Computed properties of Y2Se2Te (Immm)

Y2Se2Te was modelled from Sc2Se2Te (Immm; itself a constructed crystal) by replacing Sc by Y.

r2SCAN: meta-GGA DFT (VASP), gave the structure
HSE06: hybrid DFT (VASP), at the r2SCAN geometry
PBEsol: plane-wave DFT (VASP), relaxed for itself

Computing times, on virtual CPUs of a shared Intel Xeon server
Method | k-points | One run
r2SCAN (VASP) | 7×7×7 | 3.8 min on 1 CPU
PBEsol (VASP) | 7×7×7 | 1.7 min on 1 CPU
rSCAN (VASP) | 7×7×7 | 4.3 min on 1 CPU
HSE06 (VASP) | 4×4×4 | 5.9 min on 6 CPUs
HSE12 (VASP) | 4×4×4 | 6.2 min on 6 CPUs
One run is the wall time to compute the 5-atom cell from scratch, at fixed geometry with those k-points, plus any analysis of its bands, orbitals and charges, which differs between methods.

Spin-orbit coupling is left out of the properties listed below, though the crystal holds Te. The thermal expansion is from quasi-harmonic theory to first order, for the perfect crystal. Against 74 measured crystals, r2SCAN's mean coefficient was typically 10% off, and one time in ten 30% or more. PBEsol's was no worse, at 9% and 21%. The phonons were computed in supercells, with k-meshes of their own. The learned potential's expansion is only a rough guide: typically 10% off PBEsol's, and at times a third or more.

The crystal is orthorhombic (Immm). Its primitive cell in POSCAR format:
Y2Se2Te
1.0
-4.2456 0 0
0 5.6444 0
2.1228 -2.8222 -6.7232
Y Se Te
2 2 1
Direct
0.8349 0.8349 0.6699
0.1651 0.1651 0.3301
0.193 0.693 0.3861
0.807 0.307 0.6139
0.5 0 0

At 0 K, r2SCAN finds no imaginary vibration at the zone centre.

Method | Band gap (eV) | Formation energy (eV/atom) | Volume per atom (Å³) | Mean linear thermal expansion coefficient at 300 K (10⁻⁶/K)
r2SCAN | 1.85 | −2.040 | 32.22 | 8.12
HSE06 | 2.23 | n/a | n/a | n/a
PBEsol | 1.24 | −1.726 | 30.86 | 8.46

In r2SCAN the gap is indirect; the valence edge is mainly Te p and Se p; the conduction edge is mainly Y d.